Relaxed surfaces of La2Ni2Te (P63/mmc)

Miller indices refer to the conventional cell with roughly a = 4.2 Å, c = 16.5 Å. A slab's termination, or an adsorbate's site, needn't be the most stable one. Unless it was free, the lattice is the bulk crystal's, which may come from another functional.

A (10-12) slab (16 La, 16 Ni and 8 Te atoms), relaxed in r2SCAN+rVV10:
40
Lattice="4.1589 0 0 0 18.0024 0 0 0 29.5249" pbc="T T F"
La 0 11.598 7.984
Ni 2.079 9.83 8.555
Te 0 4.549 9.504
Ni 0 9.315 9.482
Te 2.079 13.599 9.468
La 2.079 7.132 9.607
La 2.079 2.067 10.146
Ni 0 0.171 10.743
La 2.079 10.636 11.24
La 0 15.22 11.517
Ni 0 8.361 11.578
Ni 2.079 17.371 11.562
Ni 2.079 7.836 12.546
La 0 5.715 12.815
Te 2.079 3.19 13.064
Te 0 12.3 13.09
La 0 0.643 13.393
Ni 2.079 16.445 13.695
La 0 9.189 14.491
Ni 0 15.999 14.746
Ni 2.079 7.036 14.778
La 2.079 13.845 15.033
Ni 0 6.589 15.83
La 2.079 4.389 16.132
Te 2.079 10.735 16.435
Te 0 1.842 16.461
La 2.079 17.32 16.709
Ni 0 15.198 16.979
Ni 2.079 14.673 17.947
Ni 0 5.663 17.963
La 2.079 7.814 18.008
La 0 12.398 18.285
Ni 2.079 4.861 18.782
La 0 2.965 19.379
La 0 15.903 19.918
Te 2.079 0.483 20.021
Ni 2.079 13.72 20.043
Te 0 9.435 20.057
Ni 0 13.204 20.97
La 2.079 11.436 21.541

A (10-14) slab (16 La, 16 Ni and 8 Te atoms), relaxed in r2SCAN+rVV10:
40
Lattice="4.1589 0 0 0 21.9032 0 0 0 25.5874" pbc="T T F"
Ni 0 1.707 8.304
La 2.079 3.694 8.272
Te 0 6.299 8.405
Te 0 17.212 8.482
La 0 20.498 8.52
Ni 2.079 0.622 8.819
Ni 2.079 11.856 9.148
La 0 13.915 9.102
La 2.079 8.806 9.247
Ni 0 10.936 9.761
Ni 2.079 21.012 10.623
La 2.079 18.045 10.934
La 0 1.367 10.959
Te 2.079 3.898 11.384
Te 2.079 14.782 11.359
Ni 0 20.153 11.429
Ni 0 9.32 11.453
La 0 6.409 11.856
La 2.079 11.527 11.854
Ni 2.079 8.493 12.247
Ni 0 18.731 13.34
La 0 15.696 13.733
La 2.079 20.815 13.731
Ni 2.079 17.904 14.135
Te 0 1.422 14.204
Ni 2.079 7.07 14.159
Te 0 12.441 14.228
La 2.079 3.953 14.629
La 0 9.178 14.653
Ni 0 6.212 14.965
Ni 2.079 16.288 15.826
La 0 18.418 16.34
Ni 0 15.367 16.44
La 2.079 13.308 16.486
Ni 0 4.698 16.768
La 2.079 6.725 17.067
Te 2.079 10.012 17.106
Te 2.079 20.924 17.183
La 0 1.626 17.315
Ni 2.079 3.614 17.284

A (10-15) slab (40 La, 40 Ni and 20 Te atoms), relaxed in r2SCAN+rVV10:
100
Lattice="8.3178 0 0 2.0794 24.4234 0 0 0 27.805" pbc="T T F"
Te 8.318 6.208 7.439
La 1.983 8.395 8.587
La 6.335 8.394 8.587
Ni 2.096 11.345 8.914
Ni 6.221 11.344 8.915
Te 4.159 16.587 8.931
Te 8.318 16.592 8.931
La 4.159 13.358 9.232
La 8.318 13.361 9.224
La 4.159 19.792 9.27
La 8.319 19.794 9.258
Ni 4.158 10.295 9.399
Ni 8.318 10.336 9.413
Ni 4.158 22.805 9.365
Ni 8.319 22.81 9.357
La 4.159 0.343 9.464
La 8.318 0.347 9.451
Te 2.091 2.858 9.811
Te 6.227 2.858 9.811
Ni 2.076 21.689 9.779
Ni 6.242 21.69 9.779
La 8.318 5.337 10.605
Ni 4.159 8.297 10.677
La 4.159 5.287 10.81
Ni 8.318 8.418 10.832
Ni 2.085 7.409 11.402
Ni 6.233 7.408 11.402
La 2.093 10.585 11.513
La 6.225 10.585 11.513
La 2.079 17.138 11.497
La 6.239 17.139 11.496
Ni 2.08 20.053 11.467
Ni 6.238 20.054 11.467
Te 2.077 13.89 11.607
Te 6.24 13.89 11.607
La 4.159 22.234 12.005
La 8.318 22.236 12.001
Ni 4.159 19.121 12.237
Ni 8.317 19.133 12.218
Te 4.158 0.302 12.59
Te 8.318 0.303 12.58
Ni 2.078 5.684 13.028
Ni 6.24 5.683 13.029
La 2.075 2.782 13.231
La 6.242 2.781 13.231
La 4.159 7.772 13.715
La 8.318 7.762 13.72
Ni 4.159 4.826 13.849
Ni 8.318 4.819 13.824
Te 8.318 11.138 13.894
Te 4.159 11.152 13.911
Ni 4.159 17.47 13.981
Ni 8.318 17.464 13.956
La 4.159 14.527 14.085
La 8.318 14.518 14.09
La 2.084 19.508 14.574
La 6.234 19.508 14.574
Ni 2.081 16.606 14.777
Ni 6.237 16.607 14.776
Te 4.159 21.987 15.225
Te 8.318 21.987 15.215
Ni 4.159 3.157 15.587
Ni 8.317 3.169 15.568
La 4.159 0.054 15.804
La 8.318 0.056 15.8
Te 2.082 8.4 16.198
Te 6.236 8.399 16.198
Ni 2.079 2.236 16.339
Ni 6.238 2.236 16.338
La 2.08 5.151 16.308
La 6.238 5.151 16.309
La 2.066 11.704 16.292
La 6.252 11.704 16.292
Ni 2.074 14.881 16.404
Ni 6.244 14.882 16.403
Ni 4.159 13.872 16.973
La 8.318 17.003 16.995
Ni 8.317 13.993 17.128
La 4.159 16.953 17.2
Ni 2.083 0.601 18.026
Ni 6.235 0.6 18.026
Te 2.068 19.432 17.994
Te 6.25 19.432 17.994
La 8.318 21.947 18.341
Ni 4.159 11.954 18.392
Ni 8.318 11.995 18.406
La 4.158 21.943 18.354
Ni 2.081 23.908 18.44
Ni 6.237 23.903 18.448
La 4.158 2.496 18.547
La 8.318 2.498 18.535
La 4.159 8.928 18.581
La 8.318 8.932 18.573
Te 4.159 5.697 18.874
Te 8.318 5.703 18.874
Ni 2.063 10.945 18.891
Ni 6.255 10.946 18.89
La 2.176 13.895 19.218
La 6.142 13.896 19.218
Te 4.159 16.082 20.366

A (0001) slab (8 La, 8 Ni and 4 Te atoms), relaxed in r2SCAN+rVV10:
20
Lattice="4.1589 0 0 0 7.2034 0 0 0 32.1384" pbc="T T F"
Te 0 7.167 7.988
La 0 2.324 10.115
La 2.079 6.102 10.083
Ni 2.079 3.6 11.772
Ni 2.079 1.215 11.952
Ni 0 4.779 11.987
Ni 0 7.198 12.038
La 0 2.408 13.833
La 2.079 5.993 13.861
Te 0 0.009 16.067
Te 2.079 3.593 16.071
La 2.079 1.194 18.306
La 0 4.812 18.278
Ni 2.079 3.607 20.1
Ni 0 2.387 20.186
Ni 2.079 6.026 20.152
Ni 0 0.002 20.367
La 2.079 1.277 22.024
La 0 4.703 22.056
Te 2.079 3.638 24.15

A (10-13) slab (32 La, 32 Ni and 16 Te atoms), relaxed in r2SCAN+rVV10:
80
Lattice="8.3178 0 0 2.0794 19.7217 0 0 0 27.6921" pbc="T T F"
Te 2.08 19.585 7.657
La 6.238 16.04 8.621
La 2.08 16.559 8.721
Te 2.082 8.85 8.988
Te 6.236 8.861 9.012
Ni 4.165 14.357 8.964
Ni 8.312 14.355 8.963
La 4.161 6.278 9.222
La 8.316 6.298 9.214
Ni 2.127 4.325 9.518
Ni 6.19 4.326 9.518
La 4.149 11.419 9.51
La 8.328 11.417 9.508
Ni 2.08 13.633 9.682
Ni 6.239 13.521 9.776
La 1.96 1.295 9.872
La 6.359 1.296 9.872
Ni 4.159 3.27 10.15
Ni 8.317 3.434 10.192
Te 4.253 17.766 10.671
Te 8.224 17.766 10.671
Ni 2.08 12.274 11.58
Ni 6.239 12.239 11.706
La 4.157 14.522 11.708
La 8.32 14.521 11.707
Ni 8.318 2.069 12.094
Ni 4.159 2.092 12.156
La 2.087 4.327 12.197
La 6.231 4.325 12.2
Te 4.161 6.902 12.285
Te 8.316 6.898 12.279
La 2.079 9.44 12.421
La 6.239 9.449 12.444
Ni 4.138 11.567 12.542
Ni 8.339 11.567 12.539
La 2.08 18.98 12.932
La 6.239 19.003 12.986
Ni 2.065 1.402 13.057
Ni 6.253 1.402 13.059
Te 2.079 15.781 13.838
Te 6.239 15.769 13.854
Ni 4.173 10.427 14.635
Ni 8.303 10.427 14.633
La 2.079 12.547 14.706
La 6.238 12.57 14.76
Ni 2.101 0.261 15.15
Ni 6.217 0.262 15.153
La 8.317 2.379 15.248
La 4.159 2.388 15.271
Te 2.077 4.927 15.407
Te 6.24 4.93 15.413
La 4.151 7.502 15.495
La 8.326 7.504 15.492
Ni 2.079 9.737 15.536
Ni 6.238 9.759 15.598
La 4.161 17.028 15.984
La 8.316 17.029 15.985
Ni 2.079 19.311 15.986
Ni 6.238 19.276 16.113
Te 4.065 13.784 17.021
Te 8.412 13.784 17.021
Ni 6.239 8.395 17.5
Ni 2.079 8.559 17.543
La 4.278 10.533 17.82
La 8.197 10.533 17.82
Ni 2.079 18.03 17.916
Ni 6.238 17.917 18.01
La 2.089 0.409 18.183
La 6.228 0.411 18.184
Ni 4.111 7.504 18.174
Ni 8.366 7.503 18.175
La 6.24 5.53 18.478
La 2.077 5.551 18.47
Te 4.156 2.978 18.704
Te 8.32 2.967 18.68
Ni 4.153 17.194 18.728
Ni 8.323 17.195 18.729
La 6.238 14.991 18.971
La 2.079 15.51 19.071
Te 6.238 11.966 20.035

A (21-32) slab (32 La, 32 Ni and 16 Te atoms), relaxed in r2SCAN+rVV10:
80
Lattice="11.0034 0 0 -3.1438 16.7215 0 0 0 26.6626" pbc="T T F"
La 1.109 13.412 8.018
Te -0.706 7.224 8.303
Ni 3.693 11.809 8.387
Te 3.297 15.736 8.381
La 8.067 9.631 8.558
Ni 5.962 11.506 8.807
La 1.421 4.741 8.914
Ni 4.106 3.256 9.257
La 7.871 13.254 9.268
La 8.492 1.338 9.521
Ni -0.688 11.528 9.489
Ni 6.407 3.111 9.587
Te -0.782 15.491 9.6
Te 6.252 7.266 9.698
Ni 1.681 11.619 9.701
La 3.97 9.607 9.811
La 8.627 5.089 10.109
Ni -0.018 3.266 10.41
La 4.733 0.891 10.573
La 4.005 13.31 10.596
Ni 2.42 2.935 10.84
La 0.013 9.251 11.002
Ni 8.588 11.133 11.036
Ni 6.202 11.244 11.041
Te 2.37 6.956 11.071
Te 6.39 15.445 11.17
La 4.76 4.742 11.389
Ni 7.036 2.706 11.729
La 0.913 0.811 11.938
Ni 2.259 11.113 11.948
La -0.033 13.03 11.873
Ni 9.399 2.718 12.016
La 7.046 9.043 12.506
Te 9.464 6.824 12.637
Ni 4.514 10.983 12.575
Te 2.347 15.153 12.677
La 0.867 4.577 12.887
Ni 3.227 2.611 12.994
Ni -1.58 10.902 13.217
La 7.037 12.844 13.264
La 7.896 0.553 13.399
Ni 5.509 2.495 13.446
Ni 0.703 10.785 13.668
La 3.063 8.82 13.776
Te 5.469 6.572 14.025
Te -1.561 14.965 13.985
Ni 10.419 2.413 14.088
La 7.887 4.354 14.157
Ni 5.534 10.679 14.646
Ni 1.671 2.284 14.714
La 3.017 12.586 14.725
La 3.963 0.366 14.789
Ni 7.898 10.691 14.933
La -0.831 8.655 15.273
Te 5.399 14.673 15.493
Ni 8.731 2.152 15.621
Ni 6.345 2.264 15.626
Te 1.56 6.441 15.591
La 3.917 4.146 15.661
Ni 1.51 10.462 15.822
La 10.928 0.087 16.067
La -0.804 12.505 16.09
Ni 3.948 10.13 16.252
La 6.307 8.307 16.554
La -0.041 3.789 16.851
Ni 2.249 1.778 16.961
Te 8.682 6.131 16.965
Ni 8.526 10.286 17.075
La 6.442 12.059 17.142
Te 1.568 14.627 17.062
Ni 4.618 1.869 17.174
La 7.062 0.143 17.395
Ni -0.176 10.141 17.406
La 2.509 8.655 17.749
Ni 8.971 1.891 17.856
La 6.866 3.765 18.104
Ni 0.236 1.588 18.276
Te -2.511 14.382 18.281
Te 4.636 6.173 18.36
La -0.323 16.706 18.645

A (10-13) slab (16 La, 16 Ni and 8 Te atoms), relaxed in r2SCAN+rVV10 with the first 17 atoms held:
40
Lattice="4.1589 0 0 2.0794 19.7217 0 0 0 26.9389" pbc="T T F"
Ni 2.079 12.325 11.586
La 4.159 14.57 11.622
Ni 4.159 2.135 12.088
La 2.079 4.38 12.124
Te 4.159 6.901 12.34
La 2.079 9.421 12.555
Ni 4.159 11.667 12.591
Ni 2.079 1.477 13.093
La 2.079 18.953 13.057
Te 2.079 15.775 13.846
Ni 4.159 10.351 14.599
La 2.079 12.597 14.635
Ni 2.079 0.162 15.101
La 4.159 2.407 15.137
Te 2.079 4.928 15.353
La 4.159 7.448 15.568
Ni 2.079 9.694 15.604
Te 2.079 19.579 7.671
La 2.079 16.604 8.706
Ni 4.159 14.451 8.947
Te 2.079 8.906 9.081
La 4.159 6.345 9.241
Ni 2.079 4.344 9.479
La 4.159 11.445 9.573
La 2.079 1.194 9.685
Ni 2.079 13.679 9.685
Ni 4.159 3.448 10.174
Te 4.159 17.804 10.822
La 4.159 16.978 16.009
Ni 2.079 19.269 16.014
Te 4.159 13.733 17.214
La 4.159 10.456 17.541
Ni 2.079 8.453 17.616
Ni 2.079 17.995 17.939
La 2.079 0.46 18.116
Ni 4.159 7.451 18.249
La 2.079 5.505 18.455
Te 4.159 2.965 18.636
Ni 4.159 17.34 18.791
La 2.079 15.551 19.087

A (20-23) slab (24 La, 24 Ni and 12 Te atoms), relaxed in r2SCAN+rVV10 with the first 30 atoms held:
60
Lattice="4.1589 0 0 2.0794 34.7208 0 0 0 29.026" pbc="T T F"
Te 2.079 22.398 12.221
Ni 2.079 0.557 12.649
La 4.159 19.908 12.669
Ni 2.079 9.144 12.934
La 4.159 28.495 12.954
Te 4.159 13.437 13.077
Ni 2.079 17.731 13.219
La 2.079 33.101 13.199
La 4.159 6.967 13.484
Ni 2.079 26.318 13.505
Te 2.079 4.477 13.932
La 4.159 1.987 14.38
Ni 4.159 17.357 14.36
Ni 4.159 25.944 14.646
La 4.159 10.574 14.666
Te 2.079 30.237 14.788
La 2.079 15.18 14.911
Ni 4.159 34.531 14.931
Ni 2.079 8.397 15.216
La 2.079 23.767 15.196
Te 4.159 21.277 15.644
La 2.079 18.787 16.092
Ni 2.079 34.157 16.072
Ni 4.159 8.023 16.357
La 2.079 27.374 16.377
Te 2.079 12.317 16.5
Ni 4.159 16.61 16.642
La 4.159 31.98 16.622
La 2.079 5.846 16.907
Ni 4.159 25.197 16.927
La 4.159 12.514 8.071
Ni 2.079 10.756 8.71
Te 2.079 14.668 9.434
Ni 4.159 10.308 9.691
La 2.079 29.337 9.75
La 2.079 8.118 10.1
Te 4.159 5.552 10.258
Ni 4.159 27.536 10.351
La 2.079 3.12 11.08
Te 4.159 31.412 11.139
La 2.079 11.74 11.297
Ni 2.079 27.095 11.319
La 4.159 16.163 11.522
Ni 4.159 1.29 11.811
La 4.159 24.919 11.805
Ni 4.159 9.519 11.871
Ni 2.079 16.34 17.614
Te 4.159 3.45 17.661
La 2.079 0.857 17.791
Ni 2.079 24.505 17.776
La 4.159 14.095 18.292
Ni 2.079 33.401 18.255
Te 4.159 29.067 18.439
La 4.159 22.653 18.492
Ni 4.159 32.946 19.215
Te 2.079 20.273 19.324
La 4.159 17.708 19.478
Ni 2.079 15.61 19.781
La 2.079 31.146 19.824
Ni 4.159 15.331 20.673

A (20-23) slab (36 La, 36 Ni and 18 Te atoms), relaxed in r2SCAN+rVV10 with the first 28 atoms held:
90
Lattice="4.1589 0 0 2.0794 34.7208 0 0 0 34.1603" pbc="T T F"
La 4.159 10.574 14.666
Te 2.079 30.237 14.788
La 2.079 15.18 14.911
Ni 4.159 34.531 14.931
Ni 2.079 8.397 15.216
La 2.079 23.767 15.196
Te 4.159 21.277 15.644
La 2.079 18.787 16.092
Ni 2.079 34.157 16.072
Ni 4.159 8.023 16.357
La 2.079 27.374 16.377
Te 2.079 12.317 16.5
Ni 4.159 16.61 16.642
La 4.159 31.98 16.622
La 2.079 5.846 16.907
Ni 4.159 25.197 16.927
Te 4.159 3.356 17.355
La 2.079 0.866 17.803
Ni 2.079 16.236 17.783
La 2.079 9.453 18.089
Ni 2.079 24.823 18.068
Te 4.159 29.117 18.211
La 4.159 14.059 18.334
Ni 2.079 33.41 18.354
Ni 4.159 7.276 18.639
La 4.159 22.646 18.619
Te 2.079 20.156 19.067
Ni 4.159 33.036 19.495
La 4.159 12.489 8.107
Ni 2.079 10.744 8.756
Te 2.079 14.641 9.453
Ni 4.159 10.27 9.727
La 2.079 29.166 9.729
La 2.079 8.088 10.092
Te 4.159 5.51 10.235
Ni 4.159 27.448 10.442
Te 4.159 31.3 11.041
La 2.079 3.085 11.094
La 2.079 11.714 11.346
Ni 2.079 27.026 11.424
La 4.159 16.195 11.52
Ni 4.159 1.227 11.828
La 4.159 24.864 11.806
Ni 4.159 9.497 11.909
Te 2.079 22.334 11.972
Ni 2.079 0.509 12.722
La 4.159 19.928 12.779
Ni 2.079 9.045 12.924
La 4.159 28.501 13.027
La 2.079 33.062 12.966
Te 4.159 13.479 13.097
Ni 2.079 17.727 13.155
La 4.159 6.934 13.444
Ni 2.079 26.296 13.619
Te 2.079 4.461 13.911
Ni 4.159 17.366 14.33
La 4.159 1.951 14.416
Ni 4.159 25.867 14.641
La 4.159 17.698 19.553
Ni 2.079 6.965 19.746
Te 4.159 11.094 19.967
La 4.159 26.275 19.969
Ni 2.079 15.577 20.07
La 2.079 30.842 20.051
La 4.159 4.797 20.273
Ni 2.079 24.072 20.262
Te 2.079 2.298 20.794
Ni 4.159 15.146 21.073
Ni 4.159 23.399 21.181
La 2.079 34.54 21.246
La 2.079 12.927 21.663
Ni 4.159 32.383 21.719
La 4.159 8.382 21.815
La 2.079 21.54 21.904
Te 2.079 27.938 21.884
Ni 2.079 6.261 21.954
Ni 2.079 32.106 22.726
Te 4.159 19.134 22.758
Ni 4.159 5.551 22.855
La 2.079 16.575 22.918
Ni 4.159 14.422 23.261
La 4.159 29.891 23.474
La 2.079 3.714 23.607
Te 2.079 10.17 23.717
Ni 2.079 14.009 24.247
Te 4.159 1.348 24.468
La 4.159 33.507 24.609
Ni 2.079 31.441 24.916
La 4.159 12.314 24.998
Ni 4.159 31.153 25.827

A (10-16) slab (40 La, 40 Ni and 20 Te atoms), relaxed in r2SCAN+rVV10 with the first 32 atoms held:
100
Lattice="8.3178 0 0 0 27.1882 0 0 0 26.5679" pbc="T T F"
Ni 2.079 6.554 11.827
Ni 6.238 6.554 11.827
La 2.079 9.615 11.878
La 6.238 9.615 11.878
Te 2.079 12.874 12.191
Te 6.238 12.874 12.191
Te 0 26.468 12.191
Te 4.159 26.468 12.191
La 2.079 16.134 12.504
La 6.238 16.134 12.504
Ni 2.079 19.194 12.555
Ni 6.238 19.194 12.555
La 2.079 1.586 13.233
La 6.238 1.586 13.233
Ni 2.079 4.646 13.284
Ni 6.238 4.646 13.284
Ni 0 18.24 13.284
Ni 4.159 18.24 13.284
La 0 21.3 13.335
La 4.159 21.3 13.335
Ni 0 3.692 14.013
Ni 4.159 3.692 14.013
La 0 6.752 14.064
La 4.159 6.752 14.064
Te 0 10.012 14.377
Te 4.159 10.012 14.377
Te 2.079 23.606 14.377
Te 6.238 23.606 14.377
La 0 13.271 14.69
La 4.159 13.271 14.69
Ni 0 16.331 14.741
Ni 4.159 16.331 14.741
Te 0.001 5.464 7.728
Te 6.239 19.096 7.668
La 2.075 22.067 8.273
La 6.235 22.135 8.253
Ni 2.077 25.047 8.655
Ni 6.242 25.061 8.707
La 1.993 7.601 8.914
La 6.326 7.603 8.916
Ni 0.05 23.891 8.984
Ni 4.108 23.895 8.987
La 4.159 26.966 9.08
La 8.313 26.977 9.081
Ni 2.104 10.543 9.339
Ni 6.211 10.553 9.345
Te 2.092 2.175 9.838
Te 6.223 2.175 9.835
Ni 4.159 9.455 9.774
Ni 8.316 9.515 9.773
La 0.001 12.548 9.781
La 4.158 12.543 9.789
Te 0.012 15.761 9.944
Te 4.147 15.754 9.942
La 4.261 18.963 10.274
La 8.215 18.966 10.276
Ni 0.026 22.028 10.443
Ni 4.131 22.029 10.445
La 8.317 4.492 10.89
Ni 2.08 20.913 10.903
Ni 4.16 7.407 11.007
La 4.158 4.423 11.083
Ni 0 7.542 11.15
Ni 6.236 21.091 11.131
La 2.08 24.16 11.207
La 6.238 24.165 11.231
La 4.16 25.906 15.337
Ni 4.161 1.792 15.448
Ni 6.24 15.339 15.412
La 8.316 25.913 15.362
La 2.08 18.472 15.481
Ni 2.078 15.489 15.567
Ni 0 1.981 15.661
La 6.239 18.394 15.672
Ni 2.058 0.858 16.12
Ni 6.262 0.857 16.121
La 2.177 3.925 16.292
La 6.14 3.922 16.293
Te 2.072 7.132 16.625
Te 6.25 7.126 16.624
Te 0.016 20.713 16.732
Te 4.145 20.712 16.735
La 2.077 10.345 16.78
La 6.24 10.339 16.787
Ni 2.082 13.433 16.788
Ni 6.237 13.369 16.794
Ni 0.028 12.344 17.226
Ni 4.132 12.336 17.228
La 2.083 23.107 17.483
La 6.238 23.097 17.492
La 8.232 15.293 17.649
Ni 2.033 26.185 17.582
Ni 6.286 26.182 17.581
La 4.247 15.284 17.652
Ni 0 25.028 17.907
Ni 4.162 25.016 17.866
La 0.004 0.822 18.286
La 4.162 0.752 18.318
Te 6.235 17.426 18.838
Te 4.155 3.793 18.896

A (10-15) slab (20 La, 20 Ni and 10 Te atoms), relaxed in r2SCAN+rVV10 with the first 18 atoms held:
50
Lattice="4.1589 0 0 2.0794 24.4234 0 0 0 27.1968" pbc="T T F"
Ni 2.079 16.587 11.47
Te 4.159 22.029 12.078
Ni 4.159 3.047 12.686
La 2.079 24.418 12.909
Ni 2.079 14.816 13.092
La 2.079 5.215 13.274
Te 2.079 8.489 13.294
La 2.079 11.764 13.314
Ni 2.079 2.162 13.497
La 4.159 16.984 13.68
Ni 4.159 13.931 13.903
Te 2.079 19.373 14.511
Ni 2.079 0.392 15.119
La 4.159 21.762 15.342
Ni 4.159 12.161 15.525
La 4.159 2.559 15.707
Te 4.159 5.834 15.727
La 4.159 9.108 15.747
La 4.159 5.605 8.209
Te 2.079 13.921 8.23
Ni 4.159 8.592 8.284
La 2.079 10.628 8.473
La 2.079 17.161 8.561
Ni 2.079 20.244 8.674
Ni 2.079 7.545 8.762
La 4.159 22.201 8.927
Ni 4.159 19.114 9.059
Te 4.159 0.29 9.338
Ni 2.079 5.589 10.173
La 2.079 2.593 10.499
Ni 4.159 17.464 10.721
Te 4.159 11.183 10.834
La 4.159 14.439 10.78
La 4.159 7.916 10.9
Ni 4.159 4.716 10.985
La 2.079 19.645 11.286
Ni 2.079 23.95 15.867
Ni 2.079 11.25 16.269
La 2.079 14.322 16.277
Te 4.159 16.755 17.093
Ni 2.079 22.302 17.533
La 2.079 19.185 17.663
Ni 2.079 9.376 17.79
Ni 4.159 21.179 17.928
La 4.159 24.289 18.012
La 2.079 6.354 18.089
Te 2.079 3.083 18.288
Ni 4.159 8.389 18.354
La 4.159 11.414 18.641
Te 2.079 13.588 19.408

A (11-28) slab (32 La, 32 Ni and 16 Te atoms), relaxed in r2SCAN+rVV10:
80
Lattice="7.2034 0 0 0 23.4294 0 0 0 26.1235" pbc="T T F"
Te 7.114 0.11 7.629
Te 0.089 11.825 7.629
La 1.164 8.745 8.017
La 6.04 20.46 8.017
La 0.969 3.196 8.143
La 6.234 14.911 8.143
Ni 0.045 5.904 8.434
Ni 2.345 5.938 8.406
Ni 7.158 17.619 8.434
Ni 4.859 17.653 8.406
Te 3.708 10.141 9.091
Te 3.496 21.855 9.091
La 4.727 6.987 9.233
La 2.476 18.701 9.233
La 4.722 1.516 9.438
La 2.482 13.231 9.438
Ni 3.486 4.167 9.469
Ni 5.913 4.278 9.516
Ni 3.717 15.882 9.469
Ni 1.291 15.993 9.516
La 1.114 0.099 10.819
Ni 2.273 2.748 10.843
Te 7.195 8.724 10.839
La 6.089 11.814 10.819
Ni 4.93 14.462 10.843
Te 0.008 20.438 10.839
Ni 7.102 2.764 10.86
La 1.184 5.643 10.91
Ni 0.101 14.479 10.86
La 6.02 17.358 10.91
La 4.736 4.053 12.246
Te 3.697 7.232 12.247
La 2.467 15.768 12.246
Te 3.506 18.946 12.247
Ni 3.514 1.283 12.283
Ni 5.902 1.286 12.31
La 2.5 10.335 12.313
Ni 1.302 13.001 12.31
Ni 3.689 12.997 12.283
La 4.703 22.05 12.313
La 1.102 2.565 13.811
Ni 0.088 11.618 13.84
Ni 4.904 11.614 13.814
La 6.102 14.28 13.811
Ni 2.3 23.329 13.814
Ni 7.116 23.332 13.84
Te 7.108 5.668 13.877
La 6.069 8.847 13.877
Te 0.095 17.383 13.877
La 1.135 20.562 13.877
La 2.418 7.257 15.214
La 4.785 18.972 15.214
La 4.716 1.086 15.304
Te 3.61 4.176 15.285
Ni 3.703 10.136 15.264
Ni 1.329 10.153 15.28
La 2.487 12.801 15.304
Te 3.593 15.891 15.285
Ni 3.5 21.851 15.264
Ni 5.875 21.867 15.28
Ni 4.892 8.622 16.607
Ni 2.311 20.337 16.607
Ni 0.116 8.733 16.654
La 6.083 11.384 16.686
Ni 7.088 20.448 16.654
La 1.12 23.099 16.686
La 6.078 5.914 16.89
La 1.126 17.628 16.89
Te 7.097 2.759 17.032
Te 0.106 14.474 17.032
Ni 1.257 6.962 17.718
Ni 3.556 6.996 17.69
Ni 3.647 18.711 17.69
Ni 5.946 18.677 17.718
La 2.632 9.704 17.981
La 4.571 21.419 17.981
La 2.438 4.155 18.107
La 4.765 15.87 18.107
Te 3.512 1.076 18.494
Te 3.691 12.79 18.494

A (31-43) slab (44 La, 44 Ni and 22 Te atoms), relaxed in r2SCAN+rVV10 with the first 45 atoms held:
110
Lattice="14.9951 0 0 -2.8837 16.7683 0 0 0 27.5749" pbc="T T F"
Ni 8.074 10.984 11.74
La -0.577 12.911 11.751
Te 5.767 15.162 11.822
La 0 0.644 11.892
Ni 6.344 2.57 11.904
La 10.381 8.998 12.056
Ni 1.73 10.925 12.067
Te 12.688 6.688 12.313
Ni 8.651 2.451 12.559
La 0 4.378 12.57
Ni 4.037 10.806 12.723
La 10.381 12.733 12.734
Te 1.73 14.983 12.805
La 10.958 0.465 12.875
Ni 2.307 2.392 12.886
La 6.344 8.82 13.039
Ni 12.688 10.746 13.05
Te 8.651 6.51 13.296
Ni 4.614 2.273 13.542
La 10.958 4.2 13.553
Ni 0 10.627 13.706
La 6.344 12.554 13.717
Te -2.307 14.805 13.787
La 6.921 0.287 13.858
Ni 13.265 2.213 13.869
La 2.307 8.641 14.022
Ni 8.651 10.568 14.033
Te 4.614 6.331 14.279
Ni 0.577 2.094 14.525
La 6.921 4.021 14.536
Ni 10.958 10.449 14.688
La 2.307 12.376 14.7
La 2.884 0.108 14.841
Te 8.651 14.626 14.77
Ni 9.228 2.035 14.852
La 13.265 8.462 15.004
Ni 4.614 10.389 15.016
Te 0.577 6.153 15.262
Ni 11.535 1.916 15.507
La 2.884 3.843 15.519
Ni 6.921 10.27 15.671
La -1.73 12.197 15.683
Ni 5.191 1.856 15.835
Te 4.614 14.448 15.753
La 10.958 16.698 15.823
La 0.852 13.367 8.085
Ni 3.341 11.647 8.546
Te 3.031 15.642 8.615
La 11.54 13.075 8.975
Te 9.97 7.127 9.147
Ni 5.574 11.435 9.106
La 7.727 9.52 9.173
Ni 3.589 2.992 9.281
Ni -1.001 11.534 9.483
Te -1.21 15.391 9.522
Ni 5.841 2.929 9.767
La 11.998 4.632 9.84
Ni 1.33 11.505 9.788
La 7.465 13.171 9.871
La 7.906 1.104 9.993
Te 5.782 7.128 10.071
La 3.5 9.427 10.065
Ni 9.788 11.344 10.249
Ni -0.508 2.963 10.401
La 8.053 4.887 10.586
Te 9.783 15.347 10.572
La 3.992 0.734 10.675
Ni 1.784 2.756 10.72
Ni 12.064 11.246 10.818
La 3.537 13.15 10.776
Ni 10.312 3.006 11.046
Te 1.652 6.909 11.056
La -0.576 9.256 11.063
Ni 5.781 11.062 11.321
La 3.984 4.607 11.402
Ni 12.594 2.629 11.693
Ni 0.67 10.162 15.921
La 9.155 8.263 16.071
Ni 7.48 1.753 16.253
Te 11.471 5.991 16.422
Ni 2.943 9.836 16.528
La 13.782 3.695 16.578
Ni 1.209 1.809 16.779
La 6.887 16.431 16.822
Ni 11.522 10.11 16.854
La 9.241 12.101 16.875
La 5.205 7.98 16.961
Te 0.658 14.172 16.974
Ni -1.169 9.61 17.353
La 9.744 3.369 17.49
Te 7.488 5.728 17.495
La 5.358 11.779 17.526
Ni 3.465 1.598 17.593
La 2.887 16.456 17.715
Ni 12.063 1.342 17.774
La 1.166 7.921 17.846
Ni 7.517 9.873 17.813
Te 11.561 14.159 18.005
Ni 14.419 1.357 18.264
Ni 9.777 9.643 18.305
La 5.645 3.224 18.409
Ni 7.812 1.335 18.452
Te 3.446 5.653 18.503
La -1.119 16.339 18.527
La 12.175 8.075 18.74
Ni 10.053 1.18 19.024
Te 7.394 13.942 18.966
La 1.418 3.266 19.262
Te -0.688 5.688 19.411
La 9.637 16.265 19.524
